Relaxed point defects in In7Te3As5 (Cm)

Each is one defect in a periodic cell, named by the atoms that it adds and removes. Nearby atoms may have rearranged, and its site needn't be the most stable one. Unless it was free, the lattice is the bulk crystal's, which may come from another functional.

One interstitial As atom (As21In28Te12, charge +1), loosely relaxed in r2SCAN+rVV10:
61
Lattice="0.0025 0 -12.2076 8.6528 8.6549 6.1018 8.6528 -8.6549 6.1018" pbc="T T T"
As 6.429 4.221 -7.655
As 6.11 0.001 -7.474
Te 2.541 0.168 -7.395
In 8.396 -0.015 -6.22
Te 8.663 6.635 -4.99
Te 8.65 -6.687 -4.721
Te 4.309 -1.92 -4.737
Te 4.321 1.96 -4.713
As 8.694 -2.112 -4.626
As 8.683 2.075 -4.606
In 10.941 -6.306 -3.119
In 6.576 -2.203 -3.095
In 6.571 2.238 -3.066
In 10.886 6.335 -3.083
In 10.782 -1.965 -2.99
In 10.791 1.99 -2.997
In 2.179 -2.047 -2.862
In 2.152 2.049 -2.889
As 8.726 8.073 -2.375
As 10.817 -4.209 -1.577
As 10.84 4.238 -1.558
As 6.457 -4.305 -1.532
As 6.484 4.364 -1.539
Te 15.349 0.03 -1.37
As 1.774 0.007 -1.315
Te 6.673 0.01 -1.348
As 10.451 0.017 -1.338
In 12.769 0.039 -0.169
In 8.654 -4.369 -0.086
In 4.085 0.021 -0.132
In 8.675 4.436 -0.084
In 4.309 -4.234 0.007
In 12.944 -4.249 -0.023
In 4.309 4.3 -0.037
In 12.992 4.269 -0.021
Te 8.651 -1.915 1.33
Te 8.638 1.961 1.325
As 12.96 -2.083 1.444
As 4.372 2.152 1.431
As 4.35 -2.083 1.487
As 13.004 2.123 1.47
As 8.709 -6.41 1.57
As 8.71 6.394 1.652
In 6.531 -6.368 3.047
In 10.865 -2.228 3.013
In 15.063 -2.194 3.006
In 10.871 2.248 2.982
In 6.444 -2.008 3.114
In 6.42 2.008 3.097
In 15.053 2.151 3.132
In 6.517 6.381 3.096
As 10.806 -4.33 4.561
As 6.477 -4.233 4.553
As 10.83 4.327 4.565
Te 10.982 0.019 4.718
As 15.061 0.006 4.683
In 8.625 4.117 5.996
In 8.637 -4.248 6.071
In 17.19 -0.043 6.442
Te 13.015 -1.889 7.442
Te 13.009 1.92 7.42

One interstitial As atom (As21In28Te12, charge +3), loosely relaxed in r2SCAN+rVV10:
61
Lattice="0.0025 0 -12.2076 8.6528 8.6549 6.1018 8.6528 -8.6549 6.1018" pbc="T T T"
As 6.522 -4.215 -7.583
As 6.517 4.216 -7.568
Te 2.541 0.003 -7.516
As 6.137 -0.022 -7.415
In 0.081 -0.036 -6.224
In 8.683 -4.251 -6.065
In 8.688 4.276 -6.066
Te 4.316 -1.92 -4.752
Te 8.616 -6.75 -4.725
Te 4.296 1.909 -4.739
Te 8.633 6.769 -4.71
As 8.695 -2.082 -4.613
As 8.684 2.1 -4.621
In 10.892 -6.403 -3.122
In 6.557 -2.181 -3.102
In 6.545 2.193 -3.108
In 10.903 6.383 -3.097
In 6.403 -6.395 -2.997
In 6.4 6.399 -3.011
In 2.145 -1.994 -2.933
In 2.104 1.978 -2.932
In 10.6 -1.969 -2.819
In 10.586 1.949 -2.821
As 10.852 -4.287 -1.571
As 10.847 4.263 -1.555
As 6.57 -4.278 -1.512
As 6.56 4.288 -1.516
Te 15.347 -0.002 -1.38
As 1.791 -0.014 -1.282
Te 6.685 0.008 -1.337
As 10.451 -0.014 -1.151
In 4.325 -4.081 -0.202
In 4.323 4.105 -0.187
In 4.109 0.008 -0.098
In 12.827 0.002 -0.083
In 8.739 -4.383 0.013
In 12.98 -4.273 -0.002
In 12.988 4.255 -0.007
In 8.726 4.37 0.016
Te 8.672 -1.911 1.363
Te 8.645 1.907 1.38
As 8.689 -6.551 1.473
As 4.384 -2.12 1.508
As 12.983 -2.133 1.5
As 4.389 2.129 1.506
As 12.989 2.122 1.514
As 8.716 6.51 1.505
In 10.867 2.221 3.05
In 6.649 -6.323 3.124
In 10.88 -2.23 3.055
In 6.658 6.314 3.123
In 6.475 -2.01 3.15
In 6.457 1.998 3.179
As 10.768 -4.39 4.533
As 10.773 4.383 4.526
As 15.102 -0.001 4.57
Te 11.063 0.002 4.786
In 8.456 0.008 5.957
As 14.444 0.03 6.94
Te 12.948 -2.117 7.57
Te 12.937 2.148 7.563

One interstitial As atom (As21In28Te12, charge -1), loosely relaxed in r2SCAN+rVV10:
61
Lattice="0.0025 0 -12.2076 8.6528 8.6549 6.1018 8.6528 -8.6549 6.1018" pbc="T T T"
In 2.235 -2.227 -9.089
As 6.496 4.29 -7.615
Te 2.299 0.046 -7.432
As 6.156 0.013 -7.393
In 8.445 0.044 -6.156
Te 9.2 -7.09 -5.624
Te 4.403 -1.95 -4.765
Te 4.355 1.99 -4.765
Te 8.673 6.736 -4.689
As 8.717 -2.098 -4.624
As 8.704 2.172 -4.582
As 8.33 -5.464 -3.585
In 10.764 -6.385 -3.075
In 6.567 2.226 -3.064
In 6.613 -2.339 -3.038
In 2.163 -2.145 -3.049
In 2.157 2.082 -2.967
In 10.749 -2.048 -2.897
In 10.761 2.019 -2.907
As 1.983 -0.076 -1.504
As 6.472 4.335 -1.515
As 10.834 4.271 -1.493
As 6.363 -4.362 -1.379
As 10.907 -4.254 -1.444
Te 6.701 -0.015 -1.356
Te 15.307 -0.04 -1.41
As 10.442 -0.002 -1.297
In 12.76 0.037 -0.133
In 4.143 0.057 -0.062
In 8.656 -4.389 -0.038
In 4.286 4.229 -0.014
In 13.027 4.226 0.006
In 8.642 4.38 -0.018
In 4.269 -4.143 0.135
In 13.032 -4.133 0.056
Te 8.675 -1.926 1.385
Te 8.642 1.933 1.398
As 8.706 -6.516 1.51
As 13.134 -2.001 1.528
As 13.021 2.1 1.531
As 8.676 6.503 1.501
As 4.35 -2.011 1.61
As 4.337 2.15 1.576
In 6.588 -6.403 3.041
In 10.982 -2.167 2.985
In 10.891 2.257 3.046
In 6.522 6.37 3.004
In 6.492 -2.004 3.203
In 15.152 -2.035 3.244
In 6.435 2.036 3.193
In 14.962 1.891 3.358
As 10.853 -4.283 4.48
As 6.506 -4.282 4.57
As 10.833 4.373 4.604
Te 11.002 0.034 4.769
As 14.702 -0.13 4.958
In 8.697 -4.292 6.05
In 17.063 0.008 6.05
In 8.652 4.293 6.091
Te 12.929 -1.956 7.476
Te 12.96 1.978 7.512

One interstitial As atom (As21In28Te12, charge -3), loosely relaxed in r2SCAN+rVV10:
61
Lattice="0.0025 0 -12.2076 8.6528 8.6549 6.1018 8.6528 -8.6549 6.1018" pbc="T T T"
In 2.388 -2.152 -8.812
As 6.549 4.217 -7.558
As 6.092 -0.074 -7.417
As 2.493 -0.15 -7.115
In 8.387 -0.017 -6.197
In 4.542 -4.508 -6.082
In 8.708 4.269 -6.02
In 9.172 -4.327 -5.691
Te 7.78 -6.728 -5.346
Te 4.319 -2.004 -4.671
Te 4.384 1.926 -4.702
Te 8.873 6.704 -4.657
As 8.744 2.074 -4.583
As 8.705 -2.023 -4.506
In 10.966 -5.363 -3.775
In 6.574 -2.315 -3.026
In 6.629 2.196 -3.038
Te 9.65 -7.644 -2.932
In 2.132 1.99 -2.94
In 10.84 2.009 -2.938
In 2.125 -2.085 -2.828
In 10.752 -1.942 -2.77
As 6.723 4.394 -1.611
As 6.571 -4.428 -1.456
As 10.988 4.19 -1.465
As 10.975 -4.189 -1.397
As 1.798 -0.001 -1.275
Te 6.629 -0.049 -1.309
As 10.509 0.104 -1.213
In 4.53 4.184 -0.201
In 8.782 -4.505 0.017
In 4.38 -4.251 0.048
In 4.06 0.017 0.014
In 12.819 0.081 -0.005
In 8.812 4.307 0.023
In 8.673 8.436 -0.014
In 13.096 -4.195 0.108
Te 8.729 -1.996 1.379
Te 8.64 1.845 1.41
As 8.713 -6.645 1.526
As 4.538 2.175 1.471
As 4.35 -2.12 1.58
As 13.171 -2.044 1.578
As 8.694 6.352 1.64
As 13.081 2.113 1.692
In 10.995 -2.249 3.024
In 10.875 2.215 3.043
In 6.45 6.234 2.97
In 6.646 -6.334 3.137
In 6.478 -2.105 3.161
In 15.291 -1.944 3.181
In 6.464 1.974 3.238
In 15.287 1.872 3.356
As 10.932 -4.389 4.505
As 10.858 4.31 4.645
As 6.768 -4.218 4.701
Te 10.982 -0.022 4.795
As 14.889 -0.157 5.006
Te 12.875 -2.076 7.455
Te 13.073 1.925 7.522
Te 15.244 -0.161 10.701

One interstitial As atom (As21In28Te12, charge +2, atomic moments summing to 0.5 μB), loosely relaxed in r2SCAN+rVV10:
61
Lattice="0.0025 0 -12.2076 8.6528 8.6549 6.1018 8.6528 -8.6549 6.1018" pbc="T T T"
In 2.261 -2.247 -9.197
As 6.501 -4.251 -7.614
As 6.509 4.24 -7.581
Te 2.588 0.034 -7.526
As 6.163 -0.011 -7.399
In 0.147 -0.069 -6.2
In 8.476 0.011 -6.217
In 8.658 -4.255 -6.091
Te 8.671 6.742 -4.762
Te 8.611 -6.737 -4.722
Te 4.34 -1.908 -4.734
Te 4.268 1.931 -4.731
As 8.678 -2.103 -4.605
As 8.674 2.106 -4.589
In 10.889 -6.375 -3.127
In 6.559 -2.223 -3.062
In 6.527 2.185 -3.104
In 6.452 6.35 -3.071
In 2.179 -2.021 -2.905
In 10.627 -1.929 -2.858
In 2.057 1.988 -2.936
In 10.614 2.064 -2.799
As 10.836 -4.254 -1.584
As 6.505 -4.316 -1.472
As 6.561 4.28 -1.51
As 10.814 4.336 -1.496
Te 15.328 0.024 -1.388
As 1.799 -0.013 -1.287
Te 6.684 0.002 -1.333
As 10.44 0.027 -1.192
In 4.32 4.135 -0.174
In 4.291 -4.123 -0.056
In 4.11 0.036 -0.097
In 12.802 0.004 -0.097
In 8.714 -4.405 -0.012
In 12.965 -4.262 -0.018
In 12.988 4.272 0.001
In 8.708 4.373 0.063
Te 8.656 -1.941 1.368
Te 8.649 1.898 1.403
As 8.642 -6.563 1.47
As 4.393 -2.064 1.517
As 12.987 -2.131 1.496
As 4.39 2.148 1.503
As 12.983 2.124 1.507
As 8.762 6.5 1.545
In 6.512 -6.349 3.039
In 10.876 -2.232 3.048
In 10.881 2.221 3.068
In 15.04 2.22 3.125
In 6.662 6.351 3.109
In 6.471 -2.011 3.174
In 6.449 2.01 3.189
As 10.766 -4.386 4.535
As 15.248 -0.08 4.477
As 10.804 4.372 4.554
Te 11.075 -0.014 4.789
In 8.686 4.239 6.116
As 14.589 -0.092 6.802
Te 12.973 -2.109 7.548
Te 12.796 2.163 7.591

One interstitial As atom (As21In28Te12, charge -2, atomic moments summing to 0.6 μB), loosely relaxed in r2SCAN+rVV10:
61
Lattice="0.0025 0 -12.2076 8.6528 8.6549 6.1018 8.6528 -8.6549 6.1018" pbc="T T T"
Te 1.088 0.933 -8.852
In 2.392 -2.182 -8.795
As 6.542 4.195 -7.512
As 6.113 -0.064 -7.4
As 2.476 -0.288 -6.965
In 8.42 -0.001 -6.188
In 8.733 4.257 -6.024
Te 8.133 -6.623 -5.297
Te 4.36 -2.011 -4.666
Te 4.364 1.917 -4.668
As 8.746 2.079 -4.567
Te 8.882 6.689 -4.642
As 8.767 -2.037 -4.507
In 10.814 -5.462 -3.877
In 6.622 -2.319 -3.021
In 6.622 2.203 -3.03
In 2.123 2.005 -2.904
In 10.833 1.978 -2.923
In 2.155 -2.081 -2.839
In 10.844 -1.983 -2.776
As 6.681 4.391 -1.59
As 6.578 -4.435 -1.463
As 10.961 -4.251 -1.466
As 10.933 4.159 -1.455
Te 15.3 -0.113 -1.419
As 1.805 -0.013 -1.279
Te 6.674 -0.049 -1.306
As 10.503 0.053 -1.222
In 4.514 4.254 -0.132
In 8.787 -4.498 -0.007
In 4.086 0.028 -0.042
In 12.811 0.054 -0.014
In 8.767 4.306 0.044
In 4.392 -4.247 0.052
In 13.054 -4.231 0.098
In 13.107 4.147 0.051
In 8.605 8.404 0.055
Te 8.748 -2.001 1.376
Te 8.661 1.854 1.448
As 4.496 2.181 1.444
As 8.733 -6.629 1.524
As 4.322 -2.09 1.557
As 13.165 -2.074 1.564
As 13.157 2.081 1.672
As 8.685 6.331 1.691
In 11.01 -2.237 3.035
In 6.648 -6.393 3.096
In 6.465 -1.99 3.078
In 10.941 2.212 3.051
In 6.485 6.241 3.081
In 15.285 -1.97 3.179
In 6.437 1.99 3.237
In 15.364 1.871 3.339
As 10.917 -4.358 4.548
As 6.535 -4.184 4.528
As 10.883 4.312 4.636
Te 11.012 -0.017 4.804
As 14.87 -0.149 4.974
In 8.746 -4.068 6.059
Te 12.967 -1.991 7.485
Te 13.055 1.924 7.517

One interstitial In atom (As20In29Te12, charge +3), relaxed in r2SCAN+rVV10:
61
Lattice="0.0025 0 -12.2076 8.6528 8.6549 6.1018 8.6528 -8.6549 6.1018" pbc="T T T"
In 2.409 -2.253 -9.033
In 2.408 2.255 -9.039
As 6.484 -4.249 -7.616
As 6.485 4.255 -7.607
Te 2.402 0.006 -7.364
As 6.134 -0.011 -7.364
In 8.444 0.002 -6.169
Te 4.359 1.914 -4.754
Te 4.385 -1.909 -4.745
As 8.728 -2.09 -4.553
Te 8.649 -6.44 -4.486
As 8.722 2.09 -4.549
Te 8.655 6.438 -4.486
In 6.573 2.25 -3.061
In 6.595 -2.244 -3.042
In 10.824 -2.015 -2.923
In 10.807 2.009 -2.902
As 2.28 0.001 -1.595
As 6.51 -4.354 -1.493
As 10.843 -4.244 -1.493
Te 15.08 0.004 -1.518
As 10.84 4.249 -1.484
As 6.51 4.356 -1.506
Te 6.777 0.015 -1.338
As 10.424 -0.015 -1.305
In 0.199 -0.001 -0.095
In 8.677 -4.383 0.011
In 4.363 -4.253 0.023
In 12.992 -4.245 0.025
In 4.37 4.259 0.023
In 12.995 4.255 0.026
In 8.67 4.378 0.011
In 4.323 0.002 0.053
In 12.609 0.001 0.07
Te 8.681 -1.909 1.373
Te 8.664 1.909 1.381
As 8.706 -6.537 1.501
As 8.716 6.536 1.493
As 4.43 -2.143 1.556
As 13.015 -2.135 1.56
As 4.434 2.149 1.555
As 13.016 2.137 1.554
In 6.572 -6.265 2.962
In 6.593 6.266 2.968
In 10.803 -6.441 3.065
In 10.878 -2.215 3.079
In 10.875 2.223 3.067
In 10.817 6.449 3.055
In 6.52 -1.985 3.201
In 6.507 1.983 3.219
In 14.954 -2 3.322
In 14.95 2.004 3.325
As 10.857 -4.344 4.619
As 10.859 4.349 4.608
Te 11.024 0.01 4.809
As 14.748 -0.003 4.942
In 8.66 -4.106 6.023
In 17.114 0.003 6.004
In 8.671 4.105 6.023
Te 13.002 -1.915 7.474
Te 12.977 1.921 7.477

One interstitial In atom (As20In29Te12, charge +1), relaxed in r2SCAN+rVV10:
61
Lattice="0.0025 0 -12.2076 8.6528 8.6549 6.1018 8.6528 -8.6549 6.1018" pbc="T T T"
In 2.283 -2.241 -9.186
In 2.292 2.273 -9.2
Te 2.443 0.024 -7.488
As 6.023 0.023 -7.457
In 8.195 -0.023 -6.055
Te 8.797 -6.675 -4.89
Te 4.343 1.944 -4.752
Te 8.726 6.724 -4.784
Te 4.369 -1.937 -4.73
As 8.684 2.149 -4.6
As 8.691 -2.109 -4.521
In 6.629 -6.603 -3.142
In 6.558 2.257 -3.066
In 6.496 6.474 -3.071
In 6.566 -2.296 -3.001
In 10.828 -1.98 -2.956
In 2.161 -1.986 -2.942
In 2.175 2.003 -2.926
In 10.595 2.016 -2.766
As 10.837 -4.257 -1.577
As 6.474 -4.464 -1.531
As 10.813 4.327 -1.5
As 6.509 4.368 -1.518
Te 6.673 0.006 -1.362
As 1.82 0.004 -1.302
Te 15.376 -0.013 -1.312
As 10.416 -0.073 -1.237
In 12.775 0.038 -0.157
In 8.665 -4.392 -0.075
In 4.12 0.064 -0.092
In 4.277 -4.176 -0.029
In 12.988 -4.248 -0.047
In 4.348 4.321 -0.011
In 13.013 4.253 -0.033
In 8.665 4.466 0.001
Te 8.648 -1.944 1.304
Te 8.651 1.967 1.319
As 13.043 -2.097 1.446
As 8.763 -6.488 1.505
As 4.405 -2.058 1.494
As 13.057 2.112 1.47
As 4.417 2.181 1.49
As 8.708 6.548 1.557
In 10.899 -2.384 2.905
In 10.895 2.276 2.987
In 6.546 6.447 3.025
In 6.488 -1.983 3.15
In 6.759 -6.371 3.171
In 6.481 2.034 3.156
As 10.867 -4.384 4.55
As 15.229 -0.075 4.542
As 6.488 4.3 4.536
As 10.792 4.404 4.518
As 6.551 -4.202 4.601
Te 10.593 -0.15 4.604
In 13.05 1.402 5.078
In 8.652 4.263 6.045
In 8.725 -4.136 6.063
In 17.281 0.004 6.098
Te 12.999 -1.823 7.413
Te 12.971 2.196 7.885

One interstitial In atom (As20In29Te12, charge +2, atomic moments summing to 0.6 μB), relaxed in r2SCAN+rVV10:
61
Lattice="0.0025 0 -12.2076 8.6528 8.6549 6.1018 8.6528 -8.6549 6.1018" pbc="T T T"
In 2.271 -2.21 -9.204
As 6.066 0.024 -7.481
Te 2.471 0.054 -7.505
In 8.268 0.035 -6.122
Te 8.698 -6.683 -4.816
Te 4.339 -1.885 -4.765
Te 4.336 1.961 -4.769
Te 8.734 6.742 -4.834
As 8.689 -2.08 -4.592
As 8.695 2.153 -4.608
In 6.486 -6.438 -3.096
In 10.905 -6.361 -3.12
In 6.55 -2.192 -3.08
In 6.556 2.27 -3.092
In 6.511 6.481 -3.123
In 2.17 -1.976 -2.947
In 2.17 2.022 -2.945
In 10.621 -1.95 -2.822
In 10.617 2.054 -2.817
As 6.522 -4.331 -1.558
As 10.821 -4.261 -1.56
As 6.517 4.393 -1.55
As 10.807 4.354 -1.529
Te 6.676 0.041 -1.363
As 1.817 0.022 -1.325
Te 15.356 0.048 -1.324
As 10.407 0.042 -1.192
In 12.998 -4.238 -0.068
In 4.339 -4.098 -0.127
In 4.112 0.043 -0.1
In 12.778 0.033 -0.145
In 4.331 4.187 -0.129
In 12.99 4.308 -0.051
In 8.661 -8.605 -0.021
In 8.68 -4.383 -0.043
In 8.665 4.468 -0.017
Te 8.654 -1.902 1.29
Te 8.647 1.98 1.319
As 13.044 -2.097 1.433
As 13.041 2.152 1.44
As 8.736 -6.474 1.513
As 4.397 -2.065 1.484
As 4.391 2.147 1.486
As 8.731 6.574 1.517
In 10.906 -2.351 2.892
In 10.905 2.377 2.908
In 6.711 -6.337 3.13
In 6.485 -1.98 3.121
In 6.467 2.052 3.141
In 6.693 6.45 3.113
As 15.293 0.013 4.427
As 10.806 -4.358 4.532
Te 10.716 0.007 4.519
As 10.825 4.405 4.52
As 6.521 -4.187 4.585
As 6.523 4.287 4.56
In 13.184 0.07 5.944
In 8.679 -4.188 6.083
In 8.687 4.257 6.058
Te 12.95 -2.162 7.691
Te 12.958 2.276 7.727

Te in place of one In atom (As20In27Te13, charge +3), relaxed in r2SCAN+rVV10:
60
Lattice="0.0025 0 -12.2076 8.6528 8.6549 6.1018 8.6528 -8.6549 6.1018" pbc="T T T"
Te 2.366 0.013 -7.413
As 6.127 -0.007 -7.392
In 4.333 -4.332 -6.112
Te 8.555 -6.767 -4.781
Te 8.591 6.782 -4.795
As 8.718 -2.177 -4.746
As 8.707 2.183 -4.737
Te 4.443 -1.877 -4.636
Te 4.416 1.877 -4.64
In 10.758 -6.476 -3.089
In 10.739 -2.241 -3.092
In 10.729 2.224 -3.083
In 6.735 2.251 -3.052
In 10.765 6.481 -3.064
In 6.762 -2.262 -3.049
In 2.188 -2.002 -2.936
In 2.165 2.004 -2.923
As 10.376 -0.009 -1.682
As 6.551 4.392 -1.551
As 6.54 -4.388 -1.529
As 10.803 -4.362 -1.522
As 10.807 4.356 -1.515
Te 7.602 -0.001 -1.39
Te 14.975 0.002 -1.35
As 1.883 -0.006 -1.169
In 4.34 -4.208 -0.113
Te 4.306 0.006 -0.121
In 4.351 4.231 -0.124
In 12.976 -4.317 -0.001
In 8.661 -4.495 0.058
In 12.471 0.002 0.113
In 8.658 4.486 0.052
Te 8.719 -1.991 1.383
Te 8.691 1.988 1.393
As 12.953 -2.179 1.52
As 4.336 -2.096 1.538
As 4.336 2.116 1.527
As 12.948 2.187 1.516
As 8.693 -6.626 1.585
As 8.706 6.617 1.578
In 6.507 -6.422 3.031
In 6.526 6.423 3.033
In 10.893 -2.29 3.12
In 15.075 -1.994 3.141
In 10.879 2.299 3.105
In 6.528 -1.961 3.162
In 6.511 1.974 3.188
In 15.045 1.992 3.166
As 6.427 -4.259 4.497
As 6.425 4.274 4.516
As 10.79 -4.437 4.588
As 10.791 4.444 4.578
Te 11.042 0.01 4.754
As 14.749 -0.017 4.807
In 8.475 0.01 5.948
In 8.58 -4.323 6.015
In 17.067 -0.002 5.989
In 8.591 4.329 6.019
Te 12.972 -1.98 7.42
Te 12.96 1.996 7.415

Te in place of one In atom (As20In27Te13, charge +1), relaxed in r2SCAN+rVV10:
60
Lattice="0.0025 0 -12.2076 8.6528 8.6549 6.1018 8.6528 -8.6549 6.1018" pbc="T T T"
Te 2.352 0.013 -7.446
As 6.116 -0.007 -7.414
In 8.444 0.002 -6.225
Te 8.608 -6.71 -4.757
Te 8.63 6.724 -4.76
As 8.737 -2.131 -4.654
Te 4.365 -1.916 -4.718
Te 4.33 1.918 -4.719
As 8.722 2.141 -4.661
In 6.644 -2.237 -3.091
In 6.618 2.24 -3.113
In 10.769 -6.386 -3.025
In 10.786 -2.011 -2.967
In 10.773 6.396 -3.004
In 2.167 -2.026 -2.935
In 2.138 2.016 -2.915
In 10.75 2.02 -2.95
As 6.519 4.364 -1.558
As 6.523 -4.366 -1.543
As 10.808 -4.249 -1.522
Te 7.108 0.01 -1.515
As 10.8 4.258 -1.505
As 10.515 -0.007 -1.322
As 1.756 -0.017 -1.23
In 4.327 -4.274 -0.101
Te 4.169 -0.008 -0.055
In 12.806 -0.001 -0.1
In 4.328 4.273 -0.103
In 8.665 -4.423 0.018
In 12.974 -4.261 -0.006
In 12.985 4.267 -0.014
In 8.646 4.423 0.019
Te 8.658 -1.927 1.345
Te 8.631 1.929 1.353
As 8.705 -6.564 1.534
As 13.037 -2.122 1.498
As 13.032 2.126 1.492
As 8.719 6.564 1.53
As 4.278 -2.209 1.579
As 4.283 2.206 1.573
In 6.55 -6.402 3.024
In 10.903 -2.233 3.012
In 10.888 2.234 2.996
In 6.571 6.406 3.024
In 6.477 -1.988 3.15
In 15.098 -2.021 3.168
In 6.464 2 3.177
In 15.078 2.017 3.179
As 10.801 -4.372 4.537
As 6.465 -4.258 4.532
As 6.464 4.277 4.55
As 10.806 4.371 4.523
Te 11.01 0.009 4.736
As 14.781 -0.01 4.795
In 8.637 -4.243 6.047
In 17.081 0.001 6.004
In 8.65 4.258 6.044
Te 12.998 -1.949 7.444
Te 12.962 1.96 7.468
Te 15.36 0.006 10.826

As in place of one In atom (As21In27Te12, charge +1, atomic moments summing to 0.6 μB), relaxed in r2SCAN+rVV10:
60
Lattice="0.0025 0 -12.2076 8.6528 8.6549 6.1018 8.6528 -8.6549 6.1018" pbc="T T T"
Te 2.35 0.009 -7.45
As 6.124 -0.007 -7.423
In 8.44 0.003 -6.223
Te 8.601 -6.716 -4.775
Te 8.621 6.725 -4.778
Te 4.354 -1.919 -4.696
Te 4.334 1.919 -4.701
As 8.713 -2.112 -4.622
As 8.704 2.116 -4.622
In 10.823 -6.441 -3.101
In 6.621 -2.252 -3.059
In 6.601 2.25 -3.069
In 10.833 6.448 -3.087
In 10.787 -2.04 -2.963
In 10.772 2.037 -2.955
In 2.162 -2.014 -2.894
In 2.148 2.007 -2.876
As 10.824 -4.304 -1.564
As 10.82 4.307 -1.557
As 6.523 -4.38 -1.523
As 6.521 4.382 -1.537
Te 6.878 0.004 -1.357
As 10.455 -0.007 -1.36
Te 15.298 0.008 -1.38
As 1.943 -0.012 -1.153
In 4.327 -4.19 -0.079
As 4.21 0 -0.089
In 12.733 0.003 -0.074
In 4.333 4.198 -0.076
In 8.692 -4.452 0.009
In 12.976 -4.274 -0.025
In 12.981 4.279 -0.031
In 8.68 4.454 0.004
Te 8.688 -1.953 1.345
Te 8.662 1.956 1.347
As 13.024 -2.135 1.492
As 4.32 -2.013 1.456
As 4.319 2.017 1.457
As 13.018 2.14 1.489
As 8.726 6.577 1.549
As 8.72 -6.577 1.556
In 6.55 -6.391 3.024
In 10.913 -2.248 3.039
In 10.895 2.25 3.024
In 6.566 6.4 3.029
In 6.471 -1.967 3.112
In 6.457 1.976 3.135
In 15.098 -2.015 3.157
In 15.08 2.016 3.17
As 6.462 -4.234 4.516
As 6.463 4.25 4.53
As 10.795 -4.375 4.571
As 10.794 4.375 4.559
Te 11.014 0.008 4.748
As 14.778 -0.009 4.792
In 17.08 0.004 6.007
In 8.615 -4.228 6.063
In 8.624 4.236 6.067
Te 12.987 -2 7.444
Te 12.969 2.011 7.447

In in place of one Te atom (As20In29Te11, charge +1), relaxed in r2SCAN+rVV10:
60
Lattice="0.0025 0 -12.2076 8.6528 8.6549 6.1018 8.6528 -8.6549 6.1018" pbc="T T T"
In 2.16 2.036 -9.336
In 2.315 -2.272 -9.112
As 6.447 -4.229 -7.6
As 6.458 4.316 -7.616
Te 2.416 -0.009 -7.417
As 6.13 0.008 -7.405
In 8.431 -0.043 -6.195
In 8.274 -4.574 -5.682
In 9.233 -7.933 -5.395
Te 4.315 -1.93 -4.714
Te 4.292 1.974 -4.709
As 8.683 -2.172 -4.613
As 8.683 2.095 -4.592
Te 8.632 6.592 -4.618
In 6.873 -6.27 -3.518
In 6.552 2.366 -3.079
In 6.596 -2.137 -3.031
In 10.751 -2.053 -2.951
In 10.779 1.994 -2.947
As 10.743 -4.403 -1.689
As 6.499 -4.343 -1.623
As 2.081 0.062 -1.459
As 10.738 4.253 -1.533
As 6.413 4.477 -1.515
Te 6.78 0.118 -1.351
As 10.47 -0.027 -1.324
Te 15.347 0.104 -1.247
In 8.63 -4.38 -0.072
In 4.374 -4.252 -0.053
In 12.885 -4.26 -0.075
In 4.288 0.045 -0.046
In 12.703 0.009 0.008
In 12.898 4.238 -0.046
In 8.585 4.444 0.004
Te 8.663 -1.925 1.366
Te 8.669 1.984 1.404
As 8.68 -6.48 1.517
As 4.388 -2.125 1.494
As 4.409 2.168 1.519
As 13.061 2.151 1.511
As 8.651 6.622 1.474
As 12.887 -2.18 1.556
In 6.549 -6.312 3.048
In 10.946 2.249 3.051
In 6.602 6.447 3.09
In 10.73 6.558 3.106
In 10.752 -6.415 3.169
In 10.775 -2.321 3.176
In 6.468 -1.997 3.168
In 14.97 -1.907 3.204
In 6.464 2.039 3.205
As 15.041 0.431 4.377
As 10.823 4.382 4.579
As 10.562 -4.396 4.847
Te 11.014 0.007 4.779
In 17.104 0.095 5.951
In 8.651 4.164 6.032
In 12.899 -4.359 6.106
Te 13.025 -1.875 7.509
Te 12.994 1.944 7.461

In in place of one Te atom (As20In29Te11, charge +3), relaxed in r2SCAN+rVV10:
60
Lattice="0.0025 0 -12.2076 8.6528 8.6549 6.1018 8.6528 -8.6549 6.1018" pbc="T T T"
In 2.325 -2.274 -9.085
As 6.443 -4.246 -7.624
As 6.467 4.316 -7.629
Te 2.341 0.084 -7.523
As 6.118 0.009 -7.393
In 8.428 0.072 -6.199
In 9.071 -7.881 -5.521
Te 4.328 1.935 -4.769
Te 4.277 -1.86 -4.724
As 8.711 -2.055 -4.573
As 8.704 2.157 -4.571
Te 8.662 6.649 -4.604
In 10.679 -6.501 -3.311
In 6.54 -2.211 -3.107
In 6.552 2.267 -3.081
In 10.809 -2.023 -2.924
In 10.784 2.01 -2.918
As 10.739 -4.368 -1.695
As 6.495 -4.33 -1.549
As 10.823 4.253 -1.492
As 6.496 4.372 -1.524
Te 6.779 0.014 -1.378
As 2.081 0.066 -1.429
As 10.459 -0.011 -1.301
Te 15.354 0.121 -1.283
In 8.675 -4.382 -0.051
In 12.895 -4.291 -0.109
In 4.349 -4.229 0.022
In 12.729 -0.005 -0.05
In 4.297 0.063 -0.045
In 4.389 4.313 0.048
In 12.952 4.305 0.05
In 8.648 4.408 0.008
Te 8.66 -1.922 1.346
Te 8.606 1.933 1.377
As 8.687 -6.498 1.493
As 12.983 -2.171 1.461
As 4.381 -2.089 1.516
As 12.984 2.133 1.504
As 4.338 2.175 1.535
As 8.708 6.56 1.511
In 6.573 -6.329 3.014
In 10.88 -2.199 3.026
In 10.837 2.243 3.043
In 10.785 -6.508 3.082
In 6.627 6.427 3.071
In 14.996 -2.058 3.175
In 6.471 -1.964 3.153
In 6.422 2.039 3.208
In 10.739 6.538 3.173
In 14.794 2.013 3.379
As 10.891 -4.345 4.589
As 10.836 4.357 4.606
Te 11.007 0.016 4.774
As 14.811 -0.076 4.852
In 8.669 -3.902 5.846
In 17.142 0.022 6.019
In 8.643 4.214 6.038
Te 13.032 -1.856 7.516
Te 12.984 1.95 7.49
